Relaxed surfaces of CrV3O9 (C2/c)

Miller indices refer to the conventional cell with roughly a = 14.0 Å, b = 7.0 Å, c = 10.0 Å, beta = 125.8°. A slab's termination, or an adsorbate's site, needn't be the most stable one. Unless it was free, the lattice is the bulk crystal's, which may come from another functional.

A (100) slab with H2O added as an adsorbate (4 Cr, 2 H, 37 O and 12 V atoms), relaxed in r2SCAN with the first 15 atoms held:
55
Lattice="6.928 0 0 0 9.9341 0 0 0 25.8396" pbc="T T F"
O 5.815 5.321 6.048
O 0.695 0.18 6.252
Cr 1.01 1.876 6.733
O 6.734 3.088 6.977
O 0.097 7.685 7.246
V 5.748 4.598 7.437
V 1.007 8.933 7.541
O 4.246 3.594 7.729
O 2.69 8.354 7.719
O 2.43 1.587 7.812
O 4.53 6.131 8.167
O 6.913 5.061 8.727
V 3.608 2.391 8.773
V 3.519 7.245 8.852
O 0.398 9.715 9.022
O 4.883 1.32 9.341
O 2.248 6.39 9.69
O 2.827 3.098 10.034
O 4.309 8.161 10.001
V 6.365 0.719 10.159
V 0.674 5.766 10.163
O 0.326 2.019 10.667
O 6.668 7.019 10.728
O 0.903 4.616 11.347
O 6.023 9.674 11.454
Cr 1.762 2.9 11.679
Cr 5.224 7.891 11.665
O 2.522 1.103 11.935
O 4.401 6.141 11.905
O 3.243 3.746 12.586
O 3.762 8.751 12.656
V 4.133 5.039 13.126
V 2.866 0.096 13.205
O 0.807 2.745 13.334
O 6.201 7.678 13.355
O 5.655 4.518 13.822
O 1.349 9.421 13.978
O 3.799 1.025 14.355
O 3.239 5.846 14.397
V 0.024 3.564 14.567
V 0.081 8.401 14.59
O 1.008 4.596 15.362
O 6.123 2.375 15.623
O 5.9 9.254 15.575
O 0.664 7.159 15.682
V 4.451 1.8 15.831
V 2.363 6.442 15.802
O 3.158 8.018 15.914
O 3.564 3.064 16.147
Cr 4.538 8.838 16.721
H 6.125 6.768 16.831
O 4.201 0.635 17.135
O 2.826 5.752 17.161
H 4.664 6.309 17.313
O 5.313 7.042 17.307

A (100) slab (4 Cr, 36 O and 12 V atoms), relaxed in r2SCAN with the first 15 atoms held:
52
Lattice="6.928 0 0 0 9.9341 0 0 0 25.8396" pbc="T T F"
O 5.815 5.321 6.048
O 0.695 0.18 6.252
Cr 1.01 1.876 6.733
O 6.734 3.088 6.977
O 0.097 7.685 7.246
V 5.748 4.598 7.437
V 1.007 8.933 7.541
O 4.246 3.594 7.729
O 2.69 8.354 7.719
O 2.43 1.587 7.812
O 4.53 6.131 8.167
O 6.913 5.061 8.727
V 3.608 2.391 8.773
V 3.519 7.245 8.852
O 0.398 9.715 9.022
O 4.884 1.322 9.339
O 2.243 6.391 9.686
O 2.84 3.12 10.032
O 4.291 8.151 10.022
V 6.37 0.726 10.152
V 0.669 5.762 10.163
O 0.343 2.023 10.647
O 6.639 7.002 10.713
O 0.886 4.608 11.348
O 6.037 9.682 11.447
Cr 1.769 2.906 11.663
Cr 5.234 7.902 11.682
O 2.579 1.122 11.887
O 4.351 6.206 12.01
O 3.177 3.803 12.624
O 3.818 8.793 12.71
V 2.909 0.156 13.192
V 4.132 5.042 13.185
O 0.833 2.65 13.325
O 6.319 7.679 13.301
O 5.706 4.407 13.651
O 1.422 9.49 13.998
O 3.85 1.109 14.329
V 0.057 3.561 14.488
O 3.455 5.734 14.629
V 0.148 8.417 14.561
O 1.07 4.683 15.162
O 5.885 9.225 15.5
O 6.162 2.452 15.622
O 0.788 7.224 15.614
V 4.479 1.873 15.811
V 2.275 6.199 15.909
O 3.576 3.121 16.127
O 3.277 7.703 16.377
Cr 4.478 8.92 16.598
O 4.18 0.682 17.093
O 2.327 5.484 17.302

A (100) slab with NH3 added as an adsorbate (4 Cr, 3 H, 1 N, 36 O and 12 V atoms), relaxed in r2SCAN with the first 15 atoms held:
56
Lattice="6.928 0 0 0 9.9341 0 0 0 25.8396" pbc="T T F"
O 5.815 5.321 6.048
O 0.695 0.18 6.252
Cr 1.01 1.876 6.733
O 6.734 3.088 6.977
O 0.097 7.685 7.246
V 5.748 4.598 7.437
V 1.007 8.933 7.541
O 4.246 3.594 7.729
O 2.69 8.354 7.719
O 2.43 1.587 7.812
O 4.53 6.131 8.167
O 6.913 5.061 8.727
V 3.608 2.391 8.773
V 3.519 7.245 8.852
O 0.398 9.715 9.022
O 4.909 1.352 9.35
O 2.227 6.418 9.691
O 2.839 3.091 10.045
O 4.303 8.188 9.981
V 6.381 0.719 10.171
V 0.666 5.763 10.167
O 0.388 1.972 10.719
O 6.623 6.982 10.744
O 0.922 4.602 11.338
O 6.016 9.664 11.449
Cr 1.803 2.916 11.708
Cr 5.185 7.896 11.658
O 4.259 6.216 11.895
O 2.697 1.212 12.105
O 3.262 3.777 12.605
O 3.761 8.775 12.679
V 4.153 5.083 13.116
V 2.848 0.07 13.284
O 6.107 7.624 13.346
O 0.864 2.748 13.377
O 5.78 4.58 13.576
O 1.256 9.418 13.77
V 0.051 3.694 14.487
O 3.405 5.716 14.533
V 0.015 8.422 14.526
O 3.667 0.747 14.764
O 1.05 4.779 15.244
O 5.903 9.39 15.441
O 6.054 2.638 15.571
O 3.02 8.001 15.588
V 2.244 6.413 15.736
O 0.581 7.249 15.659
V 4.423 1.998 15.937
Cr 4.213 9.253 16.16
O 3.429 3.18 16.254
O 4.416 0.889 17.242
O 2.612 5.994 17.222
H 5.753 7.561 17.339
N 4.865 7.966 17.634
H 4.2 7.199 17.771
H 5.018 8.442 18.517

A (100) slab with NH3 added as an adsorbate (4 Cr, 3 H, 1 N, 36 O and 12 V atoms), relaxed in r2SCAN with the first 15 atoms held:
56
Lattice="6.928 0 0 0 9.9341 0 0 0 25.8396" pbc="T T F"
O 5.815 5.321 6.048
O 0.695 0.18 6.252
Cr 1.01 1.876 6.733
O 6.734 3.088 6.977
O 0.097 7.685 7.246
V 5.748 4.598 7.437
V 1.007 8.933 7.541
O 4.246 3.594 7.729
O 2.69 8.354 7.719
O 2.43 1.587 7.812
O 4.53 6.131 8.167
O 6.913 5.061 8.727
V 3.608 2.391 8.773
V 3.519 7.245 8.852
O 0.398 9.715 9.022
O 4.909 1.352 9.35
O 2.226 6.419 9.69
O 2.839 3.091 10.046
O 4.303 8.188 9.98
V 6.381 0.718 10.172
V 0.665 5.762 10.167
O 0.388 1.972 10.719
O 6.622 6.98 10.747
O 0.925 4.601 11.337
O 6.016 9.664 11.451
Cr 1.805 2.914 11.708
Cr 5.183 7.896 11.658
O 4.256 6.215 11.89
O 2.692 1.207 12.105
O 3.265 3.773 12.603
O 3.753 8.774 12.68
V 4.158 5.08 13.11
V 2.842 0.068 13.288
O 6.103 7.624 13.347
O 0.867 2.746 13.377
O 5.788 4.58 13.56
O 1.248 9.427 13.786
V 0.057 3.701 14.482
O 3.422 5.715 14.531
V 0.005 8.423 14.529
O 3.669 0.753 14.763
O 1.057 4.787 15.234
O 5.886 9.374 15.463
O 6.056 2.651 15.57
O 0.599 7.257 15.646
O 3.042 8.005 15.575
V 2.263 6.424 15.727
V 4.419 2.019 15.924
O 3.421 3.205 16.214
Cr 4.198 9.28 16.178
O 4.4 0.926 17.243
O 2.628 6.004 17.215
H 5.706 7.628 17.448
N 4.799 8.018 17.697
H 4.14 7.242 17.807
H 4.899 8.505 18.582

A (100) slab (4 Cr, 36 O and 12 V atoms), relaxed in r2SCAN with the first 15 atoms held:
52
Lattice="6.928 0 0 0 9.9341 0 0 0 25.8396" pbc="T T F"
O 5.815 5.321 6.048
O 0.695 0.18 6.252
Cr 1.01 1.876 6.733
O 6.734 3.088 6.977
O 0.097 7.685 7.246
V 5.748 4.598 7.437
V 1.007 8.933 7.541
O 4.246 3.594 7.729
O 2.69 8.354 7.719
O 2.43 1.587 7.812
O 4.53 6.131 8.167
O 6.913 5.061 8.727
V 3.608 2.391 8.773
V 3.519 7.245 8.852
O 0.398 9.715 9.022
O 4.901 1.343 9.346
O 2.234 6.404 9.686
O 2.845 3.104 10.042
O 4.295 8.178 9.997
V 6.375 0.718 10.166
V 0.666 5.765 10.164
O 0.381 1.98 10.686
O 6.635 7.001 10.725
O 0.903 4.604 11.339
O 6.012 9.674 11.456
Cr 1.792 2.916 11.69
Cr 5.203 7.889 11.664
O 4.311 6.198 11.897
O 2.686 1.189 12.042
O 3.209 3.799 12.63
O 3.743 8.74 12.708
V 4.148 5.081 13.131
V 2.847 0.078 13.25
O 0.842 2.678 13.334
O 6.203 7.637 13.322
O 5.754 4.506 13.576
O 1.313 9.471 13.931
V 0.08 3.664 14.45
O 3.478 5.803 14.534
V 0.038 8.388 14.576
O 3.785 0.779 14.668
O 1.115 4.754 15.117
O 5.831 9.195 15.547
O 6.14 2.622 15.606
O 0.758 7.244 15.61
V 4.469 2.069 15.868
V 2.321 6.304 15.859
O 3.464 3.269 16.033
O 3.278 7.82 16.146
Cr 4.093 9.372 16.054
O 4.283 0.941 17.156
O 2.444 5.627 17.263
